Relaxed point defects in Sc3Ga5O12 (Ia-3d)

Each is one defect in a periodic cell, named by the atoms that it adds and removes. Nearby atoms may have rearranged, and its site needn't be the most stable one. Unless it was free, the lattice is the bulk crystal's, which may come from another functional.

One interstitial Ga atom (Ga21O48Sc12, charge +3), loosely relaxed in r2SCAN:
81
Lattice="5.9749 5.9749 -5.9749 5.9749 5.9749 5.9749 5.9749 -5.9749 -5.9749" pbc="T T T"
O 11.437 0.47 -10.05
Ga 10.302 -0.597 -8.888
O 13.061 2.164 -8.838
O 9.391 1.095 -8.238
Ga 11.24 1.549 -8.23
Ga 12.541 3.485 -7.539
O 8.292 3.214 -7.129
O 7.79 -0.286 -6.678
O 11.7 2.017 -6.419
O 6.565 -4.206 -6.146
Ga 9.114 -1.424 -6.075
Ga 9.012 4.415 -5.954
O 12.793 4.403 -6.024
Sc 15.005 4.367 -6.033
Sc 8.793 1.474 -5.949
Ga 17.804 5.932 -5.92
O 6.708 1.792 -5.651
O 10.235 -0.123 -5.364
O 7.751 5.595 -5.25
O 13.463 6.769 -5.055
O 8.382 -2.703 -4.992
O 14.217 2.58 -4.851
O 9.697 3.158 -4.806
Sc 5.914 -2.83 -4.597
Ga 5.962 2.94 -4.467
Sc 11.982 3.045 -4.523
O 6.222 -0.748 -4.14
O 12.321 0.705 -4.119
O 11.583 5.271 -4.122
O 14.954 4.819 -3.978
O 8.694 1.065 -3.668
O 9.235 7.091 -3.716
O 4.741 2.204 -3.319
O 7.085 3.665 -3.216
O 13.043 8.431 -3.178
Sc 10.572 0.081 -3.12
Ga 14.85 2.957 -3.074
Sc 7.519 5.841 -3.054
Sc 13.343 6.019 -3.079
Ga 7.437 -0.005 -2.977
Sc 4.47 0.124 -3.012
Ga 9.003 2.908 -2.976
Ga 10.431 5.959 -2.909
O 10.798 2.195 -2.695
O 13.101 3.689 -2.708
O 4.944 -2.518 -2.622
O 9.252 4.716 -2.312
O 8.195 -1.496 -2.203
O 2.641 1.31 -2.095
O 6.255 0.734 -1.789
O 5.803 5.707 -1.807
O 11.649 6.724 -1.801
O 3.959 3.885 -1.635
Sc 6.067 2.852 -1.473
Ga 11.973 2.92 -1.508
Sc 11.908 8.983 -1.494
O 9.69 8.641 -1.251
O 8.286 2.647 -1.19
O 4.159 -0.323 -0.711
O 9.957 0.181 -0.717
O 7.931 6.179 -0.74
O 11.24 4.164 -0.37
Sc 8.993 4.449 -0.109
Ga 11.965 5.962 -0.017
Ga 9.052 7.416 -0.032
Ga 5.883 0.134 0.088
Sc 2.846 1.36 0.087
Ga 8.937 1.483 0.083
Ga 6.155 6.029 0.063
O 5.028 1.955 0.222
O 6.708 4.141 0.23
O 11.193 10.074 0.314
O 10.19 6.228 0.727
O 9.687 2.758 1.212
Ga 5.934 3.014 1.463
O 8.766 4.89 2.445
O 4.717 3.824 2.629
Ga 3.027 2.931 2.847
Ga 8.891 3.053 2.985
Ga 7.501 6.008 3.132
O 6.221 5.285 4.213

One interstitial Ga atom (Ga21O48Sc12, charge +1), loosely relaxed in r2SCAN:
81
Lattice="5.9749 5.9749 -5.9749 5.9749 5.9749 5.9749 5.9749 -5.9749 -5.9749" pbc="T T T"
O 11.611 -0.094 -10.014
Ga 10.756 1.646 -9.886
O 13.14 2.339 -8.751
Ga 10.347 -0.637 -8.66
O 9.447 1.064 -8.533
Ga 11.931 3.022 -7.523
O 8.321 3.207 -7.123
O 7.866 -0.2 -6.719
O 11.234 1.821 -6.319
O 12.654 4.176 -6.288
O 6.706 -4.199 -6.143
Ga 9.06 -1.412 -6.023
Ga 9.022 4.443 -5.976
Sc 14.901 4.473 -6.007
Ga 5.961 5.881 -5.956
Sc 8.998 1.507 -5.877
O 6.722 1.834 -5.69
O 7.821 5.633 -5.279
O 13.651 6.324 -5.274
O 10.202 -0.256 -5.216
O 8.47 -2.694 -4.899
O 14.15 2.631 -4.825
O 9.754 3.289 -4.767
Sc 6.395 -2.588 -4.556
Ga 5.964 3.01 -4.511
Sc 11.959 3.013 -4.494
O 6.345 -0.557 -4.166
O 11.643 5.28 -4.175
O 12.24 0.804 -4.129
O 15.049 4.747 -3.866
O 8.708 1.191 -3.731
O 9.24 7.116 -3.692
O 4.771 2.295 -3.315
O 7.181 3.671 -3.324
O 13.097 8.254 -3.212
Ga 14.849 2.97 -3.051
Sc 13.433 6.026 -3.094
Sc 10.477 0.002 -2.99
Sc 4.498 0.075 -3.008
Ga 8.991 2.98 -2.988
Sc 7.467 5.85 -2.954
Ga 10.448 5.948 -2.969
Ga 9.018 8.94 -2.977
Ga 7.508 0.09 -2.927
O 4.753 -2.117 -2.683
O 13.057 3.673 -2.672
O 10.74 2.203 -2.597
O 8.689 -1.15 -2.287
O 9.274 4.763 -2.237
O 2.69 1.307 -2.128
O 6.255 0.76 -1.801
O 11.648 6.694 -1.82
O 5.879 5.239 -1.679
Sc 6.048 3.001 -1.486
O 3.848 3.774 -1.501
Sc 11.893 8.903 -1.49
Ga 11.935 2.918 -1.433
O 8.176 2.69 -1.252
O 9.651 8.652 -1.191
O 4.149 -0.267 -0.705
O 7.835 6.278 -0.711
O 10.094 0.299 -0.595
O 11.295 4.179 -0.255
Ga 8.832 1.509 -0.064
Ga 5.924 0.022 -0.018
Sc 8.933 4.525 -0.005
Ga 11.981 6.038 -0.033
Ga 9 7.461 0.009
Sc 2.926 1.375 0.103
Ga 6.054 6.018 0.067
O 5.168 1.917 0.233
O 11.198 10.032 0.162
O 6.762 4.185 0.387
O 10.179 6.27 0.721
O 9.225 2.818 1.157
Ga 5.974 2.987 1.501
O 8.658 4.992 2.35
O 4.815 3.704 2.723
Ga 8.824 3.207 3.012
Ga 7.453 6.136 3.073
O 6.257 5.311 4.17

One interstitial Ga atom (Ga21O48Sc12, charge +2, atomic moments summing to 0.9 μB), loosely relaxed in r2SCAN:
81
Lattice="5.9749 5.9749 -5.9749 5.9749 5.9749 5.9749 5.9749 -5.9749 -5.9749" pbc="T T T"
O 11.569 0.123 -10.02
Ga 10.693 1.757 -9.751
O 13.11 2.29 -8.784
Ga 10.356 -0.627 -8.665
O 9.454 1.063 -8.478
Ga 11.983 2.987 -7.481
O 8.294 3.21 -7.119
O 7.858 -0.21 -6.708
O 11.263 1.816 -6.275
O 12.668 4.19 -6.309
O 6.663 -4.177 -6.122
Ga 9.075 -1.409 -6.037
Ga 9.006 4.453 -5.984
Sc 14.897 4.471 -6.009
Sc 8.997 1.504 -5.875
O 6.718 1.826 -5.688
O 7.816 5.652 -5.277
O 13.653 6.323 -5.277
O 10.209 -0.259 -5.216
O 8.482 -2.697 -4.912
O 14.13 2.634 -4.816
O 9.732 3.295 -4.78
Sc 6.436 -2.565 -4.59
Ga 5.962 2.983 -4.505
Sc 11.941 3 -4.474
O 11.635 5.278 -4.19
O 6.307 -0.563 -4.141
O 12.25 0.771 -4.109
O 15.071 4.751 -3.868
O 8.706 1.197 -3.723
O 9.243 7.126 -3.691
O 4.748 2.263 -3.333
O 7.151 3.688 -3.314
O 13.086 8.244 -3.234
Sc 13.42 6.002 -3.097
Sc 10.481 -0.003 -2.983
Sc 4.508 0.144 -3.022
Ga 8.982 2.997 -3
Ga 14.84 2.977 -3.05
Sc 7.477 5.888 -2.954
Ga 10.452 5.954 -2.976
Ga 9.019 8.935 -2.978
Ga 7.509 0.086 -2.931
O 4.773 -2.39 -2.769
O 13.063 3.701 -2.661
O 10.751 2.232 -2.634
O 8.669 -1.175 -2.309
O 9.268 4.778 -2.246
O 2.668 1.317 -2.112
O 6.276 0.793 -1.801
O 11.649 6.7 -1.827
O 5.889 5.257 -1.692
Sc 6.062 3.018 -1.476
O 3.868 3.77 -1.509
Sc 11.886 8.925 -1.477
Ga 11.927 2.931 -1.442
O 8.21 2.727 -1.232
O 9.644 8.665 -1.178
O 4.166 -0.319 -0.783
O 10.095 0.294 -0.654
O 7.847 6.265 -0.699
O 11.284 4.185 -0.253
Ga 8.834 1.485 -0.092
Ga 5.921 0.019 -0.031
Sc 8.959 4.522 -0.025
Ga 11.973 6.044 -0.043
Ga 8.994 7.468 0.023
Ga 11.929 11.875 0.019
Sc 2.933 1.378 0.087
Ga 6.065 6.004 0.081
O 5.143 1.898 0.226
O 11.201 10.062 0.213
O 6.777 4.158 0.39
O 10.175 6.27 0.714
O 9.356 2.718 1.183
Ga 5.941 2.972 1.495
O 8.702 4.976 2.362
O 4.815 3.703 2.731
Ga 8.746 3.212 3.019
Ga 7.467 6.11 3.085
O 6.275 5.284 4.186

O in place of one Sc atom (Ga20O49Sc11, charge +1, atomic moments summing to 1.7 μB), loosely relaxed in r2SCAN:
80
Lattice="5.9749 5.9749 -5.9749 5.9749 5.9749 5.9749 5.9749 -5.9749 -5.9749" pbc="T T T"
O 11.438 0.921 -10.238
Ga 8.968 2.964 -8.951
Ga 10.545 -0.022 -8.899
O 13.098 2.41 -8.724
O 9.298 1.173 -8.239
Ga 11.922 2.974 -7.469
O 8.273 3.254 -7.12
O 7.797 -0.252 -6.709
O 6.811 -4.254 -6.275
O 11.227 1.775 -6.288
O 12.618 4.135 -6.235
Ga 8.962 -1.458 -5.98
Sc 8.987 1.467 -6.003
Ga 9.056 4.399 -5.964
Sc 14.894 4.477 -5.976
Ga 11.921 5.962 -5.938
O 6.664 1.836 -5.698
O 13.74 6.244 -5.252
O 10.135 -0.287 -5.217
O 7.636 5.42 -5.167
O 8.213 -2.631 -4.805
O 14.266 2.715 -4.816
O 9.762 3.265 -4.744
Ga 5.882 2.993 -4.552
Sc 6.049 -2.903 -4.454
Sc 11.992 2.974 -4.474
O 6.283 -0.688 -4.171
O 12.246 0.728 -4.17
O 11.625 5.27 -4.129
O 9.373 7.242 -3.878
O 7.473 5.207 -3.75
O 8.653 1.189 -3.683
O 15.26 4.823 -3.683
O 7.299 3.793 -3.53
O 4.885 2.354 -3.216
O 13.116 8.216 -3.232
Sc 4.482 -0.031 -3.006
Ga 7.463 -0.005 -2.953
Sc 10.457 -0.037 -3.014
Ga 3.014 3.013 -2.991
Ga 10.364 6.03 -3.002
Sc 13.443 5.97 -2.983
Ga 8.966 8.919 -3.009
Ga 9.084 2.928 -2.932
O 4.778 -2.238 -2.689
O 13.146 3.703 -2.706
O 10.839 2.226 -2.643
O 2.756 1.183 -2.351
O 8.668 -1.193 -2.249
O 9.478 4.688 -2.057
O 6.207 0.628 -1.794
O 11.613 6.687 -1.804
O 5.556 5.073 -1.708
Ga 12.046 2.95 -1.465
Sc 11.928 8.922 -1.512
Sc 5.921 3.002 -1.406
O 8.125 2.677 -1.257
O 9.685 8.639 -1.198
O 3.637 3.238 -1.132
O 10.073 0.337 -0.757
O 4.076 -0.238 -0.628
O 7.816 6.197 -0.572
O 11.324 4.125 -0.271
Ga 11.827 0.047 -0.054
Ga 8.864 1.511 -0.031
Sc 3.043 1.573 0.024
Ga 5.973 5.94 -0.032
Ga 11.946 5.979 -0.012
Ga 8.988 7.456 -0.003
Sc 8.896 4.495 0.094
O 5.322 1.847 0.26
O 11.149 10.187 0.289
O 6.728 4.146 0.365
O 10.159 6.263 0.758
O 9.59 2.702 1.146
Ga 5.977 2.972 1.538
O 8.655 4.78 2.307
O 4.803 3.734 2.711
Ga 7.474 5.996 2.992
O 6.284 5.268 4.186

O in place of one Sc atom (Ga20O49Sc11, charge -1), loosely relaxed in r2SCAN:
80
Lattice="5.9749 5.9749 -5.9749 5.9749 5.9749 5.9749 5.9749 -5.9749 -5.9749" pbc="T T T"
O 11.388 0.913 -10.32
Ga 8.993 -2.949 -8.964
Ga 10.577 0.014 -8.967
O 13.112 2.426 -8.699
O 9.299 1.185 -8.266
Ga 11.942 2.989 -7.471
O 8.283 3.247 -7.117
O 7.819 -0.241 -6.707
O 6.851 -4.278 -6.323
O 11.216 1.789 -6.295
O 12.616 4.143 -6.216
Ga 8.963 -1.461 -5.971
Ga 5.985 -0.023 -5.97
Sc 9.002 1.47 -6.015
Ga 9.053 4.396 -5.958
Sc 14.896 4.489 -5.988
Ga 11.919 5.967 -5.925
O 6.662 1.836 -5.702
O 10.138 -0.286 -5.219
O 7.629 5.407 -5.18
O 13.752 6.252 -5.247
O 8.228 -2.65 -4.807
O 14.27 2.733 -4.812
O 9.781 3.267 -4.747
Ga 5.893 2.995 -4.553
Sc 11.99 2.961 -4.462
Sc 6.044 -3.021 -4.434
O 12.234 0.726 -4.162
O 6.289 -0.65 -4.141
O 11.637 5.291 -4.124
O 9.402 7.23 -3.869
O 7.479 5.202 -3.752
O 8.662 1.208 -3.685
O 15.249 4.826 -3.668
O 7.306 3.774 -3.53
O 4.893 2.36 -3.217
O 13.096 8.223 -3.222
Sc 4.481 -0.053 -3.032
Sc 10.455 -0.022 -2.999
Ga 10.333 5.963 -2.962
Sc 13.443 5.97 -2.985
Ga 8.939 8.91 -2.997
Ga 7.476 0.016 -2.936
Ga 9.11 2.958 -2.911
O 4.771 -2.247 -2.688
O 13.135 3.705 -2.705
O 10.856 2.185 -2.636
O 2.769 1.197 -2.373
O 8.676 -1.183 -2.251
O 9.529 4.608 -2.057
O 6.195 0.612 -1.777
O 11.614 6.667 -1.792
O 5.528 5.083 -1.72
Ga 12.03 2.957 -1.456
Sc 11.905 8.911 -1.508
Sc 5.927 3.012 -1.413
O 8.09 2.634 -1.274
O 9.692 8.631 -1.193
O 3.638 3.237 -1.127
O 10.057 0.338 -0.791
O 4.07 -0.238 -0.616
O 7.794 6.229 -0.554
O 11.432 4.086 -0.182
Ga 11.804 0.062 -0.023
Ga 8.888 1.524 -0.02
Sc 3.034 1.566 0.036
Sc 8.883 4.519 -0.021
Ga 5.993 5.958 -0.045
Ga 8.968 7.454 0.007
O 5.32 1.854 0.262
O 6.708 4.147 0.345
O 11.132 10.173 0.287
O 10.164 6.261 0.745
O 9.499 2.794 1.109
Ga 5.974 2.985 1.536
O 8.644 4.807 2.339
O 4.796 3.731 2.712
Ga 8.954 2.982 2.973
Ga 7.461 6.014 3.011
O 6.277 5.263 4.203

O in place of one Sc atom (Ga20O49Sc11, charge -3), loosely relaxed in r2SCAN:
80
Lattice="5.9749 5.9749 -5.9749 5.9749 5.9749 5.9749 5.9749 -5.9749 -5.9749" pbc="T T T"
O 11.405 0.915 -10.23
Ga 10.531 0.018 -8.928
Ga 8.948 3.021 -8.909
O 13.165 2.454 -8.725
O 9.261 1.205 -8.21
Ga 11.996 3.001 -7.489
O 8.241 3.336 -7.066
O 7.763 -0.263 -6.73
O 6.66 -4.11 -6.308
O 11.31 1.776 -6.33
O 12.676 4.156 -6.234
Ga 8.955 -1.437 -6.012
Sc 8.999 1.484 -6.021
Ga 11.931 5.967 -5.962
Ga 9.073 4.45 -5.868
Sc 14.906 4.493 -5.923
O 6.623 1.817 -5.762
O 7.781 5.981 -5.445
O 10.143 -0.262 -5.283
O 13.714 6.261 -5.169
O 8.228 -2.601 -4.827
O 14.216 2.709 -4.795
O 9.791 3.095 -4.822
Sc 6.039 -3.007 -4.462
Ga 5.943 2.932 -4.474
Sc 11.935 2.942 -4.489
O 8.383 5.239 -4.285
O 6.261 -0.668 -4.167
O 12.227 0.714 -4.153
O 11.548 5.247 -4.186
O 9.645 7.48 -3.867
O 8.693 1.103 -3.715
O 15.23 4.823 -3.671
O 4.729 2.246 -3.294
O 7.135 3.299 -3.205
O 13.057 8.264 -3.184
Ga 10.175 5.935 -3.082
Ga 8.97 -2.945 -2.988
Sc 4.466 0.004 -2.998
Ga 7.464 -0.018 -2.974
Sc 10.439 0.014 -3.003
Ga 14.915 3.016 -2.98
Sc 13.31 5.977 -2.96
Ga 8.958 2.922 -2.947
O 4.788 -2.245 -2.655
O 10.775 2.171 -2.66
O 13.063 3.728 -2.72
O 2.672 1.214 -2.257
O 8.675 -1.163 -2.221
O 9.494 4.561 -2.108
O 11.543 6.571 -1.857
O 6.24 0.634 -1.808
O 5.528 5.106 -1.719
Sc 6.031 3.042 -1.499
Ga 11.873 3.047 -1.496
Sc 11.926 9.039 -1.459
O 3.636 3.283 -1.171
O 8.213 2.622 -1.117
O 9.717 8.701 -1.133
O 4.154 -0.278 -0.681
O 10.052 0.29 -0.678
O 7.832 6.214 -0.562
O 11.27 4.14 -0.186
Sc 3.087 1.606 0.007
Sc 8.923 4.477 -0.044
Ga 6.022 5.937 -0.049
Ga 11.901 5.97 -0.035
Ga 8.974 7.467 0.014
Ga 11.843 0.105 0.056
Ga 8.926 1.495 0.113
O 5.35 1.854 0.193
O 6.71 4.141 0.362
O 11.266 10.191 0.37
O 10.143 6.274 0.759
O 9.534 2.787 1.218
Ga 5.912 2.957 1.53
O 8.65 4.839 2.39
O 4.827 3.85 2.712
Ga 7.432 6.012 3.051
O 6.233 5.306 4.24

O in place of one Sc atom (Ga20O49Sc11, charge +2, atomic moments summing to 0.9 μB), loosely relaxed in r2SCAN:
80
Lattice="5.9749 5.9749 -5.9749 5.9749 5.9749 5.9749 5.9749 -5.9749 -5.9749" pbc="T T T"
O 11.476 0.936 -10.245
Ga 10.519 0.038 -8.984
Ga 8.956 2.978 -8.949
O 13.1 2.435 -8.731
O 9.295 1.179 -8.233
Ga 11.906 2.97 -7.462
O 8.274 3.254 -7.116
O 7.782 -0.247 -6.706
O 6.818 -4.25 -6.285
O 11.233 1.762 -6.284
O 12.619 4.125 -6.233
Ga 8.945 -1.443 -5.971
Sc 8.976 1.473 -5.997
Ga 9.056 4.399 -5.957
Sc 14.901 4.469 -5.99
Ga 11.925 5.936 -5.932
O 6.659 1.832 -5.696
O 13.743 6.241 -5.25
O 10.145 -0.287 -5.231
O 7.646 5.41 -5.127
O 8.214 -2.638 -4.821
O 14.266 2.71 -4.815
O 9.761 3.257 -4.744
Sc 6.015 -2.922 -4.479
Ga 5.884 2.991 -4.548
Sc 11.996 2.973 -4.462
O 6.255 -0.695 -4.183
O 12.247 0.728 -4.126
O 11.632 5.261 -4.125
O 9.37 7.244 -3.883
O 8.651 1.167 -3.695
O 15.267 4.829 -3.692
O 7.512 5.194 -3.712
O 7.303 3.779 -3.502
O 4.899 2.333 -3.209
O 13.113 8.222 -3.231
Sc 4.474 -0.033 -3.011
Ga 7.452 -0.021 -2.974
Sc 10.463 -0.031 -2.996
Ga 3.032 3.023 -3.009
Ga 10.38 6.037 -3.011
Sc 13.433 5.973 -2.974
Ga 8.979 8.934 -3.015
Ga 9.093 2.895 -2.943
O 4.774 -2.241 -2.688
O 13.165 3.703 -2.704
O 10.842 2.217 -2.64
O 8.65 -1.2 -2.253
O 2.771 1.216 -2.31
O 9.504 4.677 -2.065
O 6.216 0.628 -1.787
O 11.611 6.701 -1.813
O 5.524 5.075 -1.732
Ga 12.052 2.946 -1.477
Sc 11.931 8.936 -1.499
Sc 5.984 2.861 -1.402
O 8.141 2.658 -1.264
O 3.728 3.33 -1.162
O 9.677 8.637 -1.205
O 10.073 0.328 -0.761
O 4.077 -0.236 -0.625
O 7.766 6.191 -0.623
O 11.288 4.134 -0.312
Ga 11.829 0.049 -0.03
Ga 8.885 1.509 -0.015
Sc 3.046 1.585 0.011
Ga 11.925 5.987 -0.022
Ga 8.942 7.447 -0.033
Sc 8.877 4.504 0.103
Ga 5.993 5.958 0.055
O 5.313 1.824 0.275
O 6.704 4.133 0.331
O 11.148 10.185 0.299
O 10.123 6.261 0.738
O 9.563 2.739 1.146
Ga 5.979 2.978 1.537
O 8.645 4.805 2.321
O 4.807 3.739 2.71
Ga 7.482 6.02 3.04
O 6.292 5.264 4.213

O in place of one Sc atom (Ga20O49Sc11, charge -2, atomic moments summing to 0.9 μB), loosely relaxed in r2SCAN:
80
Lattice="5.9749 5.9749 -5.9749 5.9749 5.9749 5.9749 5.9749 -5.9749 -5.9749" pbc="T T T"
O 11.405 0.888 -10.297
Ga 10.565 0.008 -8.96
O 13.121 2.461 -8.714
O 9.291 1.189 -8.258
Ga 11.964 3.009 -7.467
O 8.264 3.265 -7.129
O 7.809 -0.249 -6.725
O 6.781 -4.225 -6.307
O 11.232 1.822 -6.277
O 12.639 4.176 -6.223
Ga 8.976 -1.454 -6.003
Sc 8.975 1.478 -5.995
Ga 9.072 4.422 -6.004
Sc 14.907 4.483 -5.966
O 6.673 1.819 -5.722
O 7.712 5.551 -5.288
O 10.134 -0.272 -5.24
O 13.76 6.263 -5.21
O 8.236 -2.634 -4.83
O 14.226 2.721 -4.815
O 9.712 3.272 -4.767
Ga 5.954 2.961 -4.489
Sc 11.942 2.991 -4.462
Sc 6.02 -3.016 -4.447
O 6.274 -0.647 -4.147
O 12.213 0.726 -4.145
O 11.607 5.287 -4.147
O 7.884 5.556 -3.896
O 9.472 7.305 -3.877
O 8.701 1.162 -3.694
O 15.244 4.819 -3.678
O 4.769 2.262 -3.291
O 7.154 3.464 -3.253
O 13.097 8.241 -3.237
Ga 2.99 -2.978 -2.983
Ga 8.947 -2.993 -3.01
Sc 4.478 0.006 -3.029
Ga 7.48 0.012 -2.959
Sc 10.439 0.013 -3.004
Ga 14.941 3.01 -3.003
Ga 10.309 5.962 -2.974
Sc 13.425 5.985 -2.982
Ga 8.971 2.997 -2.924
O 10.794 2.22 -2.659
O 13.105 3.714 -2.714
O 4.772 -2.224 -2.65
O 2.693 1.194 -2.304
O 8.68 -1.174 -2.245
O 9.521 4.624 -2.045
O 6.238 0.656 -1.798
O 11.611 6.671 -1.816
O 5.488 5.11 -1.69
Sc 6.02 3.049 -1.503
Ga 11.97 2.974 -1.476
Sc 11.908 8.939 -1.489
O 3.626 3.244 -1.163
O 9.689 8.657 -1.181
O 8.186 2.647 -1.142
O 10.069 0.311 -0.755
O 4.118 -0.229 -0.661
O 7.79 6.24 -0.556
O 11.408 4.109 -0.191
Ga 5.963 0.029 0.03
Ga 11.82 0.051 0.005
Sc 3.024 1.587 -0.023
Sc 8.882 4.507 -0.025
Ga 5.991 5.971 -0.038
Ga 11.949 5.959 -0.012
Ga 8.967 7.461 0.006
Ga 8.95 1.512 0.062
O 5.329 1.864 0.228
O 6.712 4.165 0.345
O 11.191 10.148 0.32
O 10.158 6.26 0.724
O 9.59 2.794 1.169
Ga 5.96 2.985 1.513
O 8.651 4.824 2.337
O 4.806 3.758 2.706
Ga 7.439 5.995 3.013
O 6.273 5.258 4.224

O in place of one Ga atom (Ga19O49Sc12, charge +1), loosely relaxed in r2SCAN:
80
Lattice="5.9749 5.9749 -5.9749 5.9749 5.9749 5.9749 5.9749 -5.9749 -5.9749" pbc="T T T"
O 11.706 0.783 -10.117
Ga 10.539 0 -8.963
Ga 8.961 2.997 -8.944
O 13.137 2.355 -8.599
O 9.29 1.157 -8.245
Ga 11.929 3.042 -7.423
O 8.266 3.28 -7.111
O 7.732 -0.279 -6.73
O 6.717 -4.137 -6.284
O 11.233 1.767 -6.301
O 12.506 4.196 -6.101
Ga 8.934 -1.484 -6
Sc 9.004 1.491 -6.007
Ga 5.989 -5.928 -5.938
Ga 5.96 -0.069 -5.891
Ga 9.002 4.485 -5.938
Sc 14.984 4.484 -5.943
O 6.54 1.778 -5.845
O 10.131 -0.297 -5.307
O 7.798 5.679 -5.268
O 13.703 6.253 -5.223
O 8.211 -2.639 -4.784
O 14.239 2.692 -4.837
O 9.761 3.274 -4.791
Sc 11.938 2.798 -4.485
Ga 5.959 2.934 -4.526
Sc 6 -3.009 -4.445
O 12.229 0.686 -4.184
O 6.267 -0.727 -4.132
O 11.568 5.494 -3.962
O 8.664 1.159 -3.775
O 9.162 7.235 -3.763
O 15.263 4.819 -3.707
O 7.168 3.629 -3.355
O 4.791 2.258 -3.296
O 13.083 8.216 -3.199
Ga 8.966 -2.958 -2.973
Sc 4.451 -0.001 -2.991
Ga 7.487 0.001 -2.991
Sc 10.439 -0.002 -2.99
Ga 8.97 2.957 -3.002
Sc 7.651 5.966 -2.988
O 10.739 5.983 -2.98
Sc 13.575 5.975 -2.986
O 13.075 3.739 -2.783
O 4.789 -2.254 -2.68
O 10.782 2.2 -2.682
O 2.675 1.185 -2.297
O 8.665 -1.157 -2.207
O 9.163 4.707 -2.207
O 11.562 6.491 -1.995
O 6.266 0.726 -1.849
O 5.73 5.188 -1.834
Sc 5.999 3.007 -1.533
Ga 11.951 3.007 -1.514
Sc 11.938 9.145 -1.494
O 8.208 2.632 -1.194
O 3.658 3.281 -1.195
O 9.754 8.681 -1.183
O 4.153 -0.259 -0.719
O 10.131 0.293 -0.664
O 7.799 6.271 -0.714
O 11.229 4.146 -0.283
Ga 5.961 0.069 -0.09
Sc 2.977 1.505 0.012
Ga 8.933 1.483 0.026
Sc 8.955 4.468 -0.021
Ga 5.99 5.926 -0.041
Ga 9 7.464 -0.038
O 5.255 1.83 0.278
O 6.719 4.135 0.304
O 11.235 10.178 0.323
O 10.129 6.236 0.718
O 9.638 2.693 1.192
Ga 5.98 2.967 1.51
O 8.651 4.791 2.294
O 4.806 3.765 2.68
Ga 7.46 5.974 2.986
Ga 8.959 8.955 2.965
O 6.253 5.286 4.18

O in place of one Ga atom (Ga19O49Sc12, charge +3), loosely relaxed in r2SCAN:
80
Lattice="5.9749 5.9749 -5.9749 5.9749 5.9749 5.9749 5.9749 -5.9749 -5.9749" pbc="T T T"
O 11.686 0.804 -10.088
Ga 10.469 -0.001 -8.971
Ga 8.963 2.981 -8.885
O 13.254 2.283 -8.649
O 9.253 1.153 -8.225
Ga 11.996 3.004 -7.474
O 8.264 3.306 -7.058
O 7.737 -0.29 -6.696
O 11.305 1.715 -6.365
O 6.654 -4.062 -6.322
O 12.547 4.197 -6.171
Sc 9.028 1.468 -6.093
Sc 14.968 4.517 -5.952
Ga 8.929 -1.494 -5.945
Ga 5.96 -0.023 -5.898
Ga 8.96 4.553 -5.903
O 6.519 1.81 -5.843
O 10.183 -0.328 -5.307
O 7.853 5.887 -5.258
O 13.595 6.28 -5.19
O 14.238 2.682 -4.866
O 9.908 3.374 -4.86
O 8.378 -2.823 -4.776
Sc 6.022 -2.977 -4.491
Sc 12.04 2.783 -4.548
Ga 6.063 3.031 -4.519
O 12.331 0.657 -4.262
O 6.318 -0.769 -4.157
O 8.628 1.17 -3.913
O 11.49 5.701 -3.943
O 15.202 4.867 -3.757
O 7.419 3.837 -3.532
O 4.873 2.405 -3.285
Ga 9.063 2.88 -3.264
O 9.504 6.843 -3.325
O 13.096 8.247 -3.176
Sc 10.483 -0.023 -3.082
Ga 14.924 3.055 -3.076
Sc 4.498 -0.004 -2.974
Ga 7.478 0.057 -3.007
Sc 7.42 6.001 -3.038
Sc 13.444 5.996 -2.971
Ga 9.01 -2.875 -2.932
O 10.544 5.974 -2.868
O 10.822 2.139 -2.793
O 13.028 3.772 -2.82
O 4.839 -2.318 -2.725
O 8.696 -1.08 -2.27
O 2.71 1.258 -2.338
O 6.223 0.713 -1.857
O 5.742 5.181 -1.895
O 11.401 6.657 -1.869
Ga 11.859 3.064 -1.563
Sc 5.816 3.001 -1.483
Sc 11.94 9.146 -1.482
O 8.922 3.488 -1.445
O 7.949 2.343 -1.322
O 3.633 3.369 -1.259
O 9.725 8.781 -1.15
O 4.124 -0.249 -0.779
O 7.944 6.166 -0.839
O 10.085 0.329 -0.607
O 11.187 4.221 -0.299
Sc 2.954 1.548 -0.223
Ga 5.898 0.054 -0.079
Ga 6.051 5.89 -0.071
Ga 9.018 7.47 -0.089
Ga 11.929 0.111 0.009
Ga 8.87 1.469 0.097
O 5.169 1.878 0.238
O 6.775 4.105 0.302
Sc 8.999 4.577 0.32
O 11.301 10.244 0.326
O 10.127 6.312 0.838
O 9.571 2.708 1.199
Ga 5.995 2.938 1.504
O 8.688 4.799 2.415
O 4.825 3.743 2.679
Ga 7.475 6.019 3.011
O 6.235 5.349 4.164
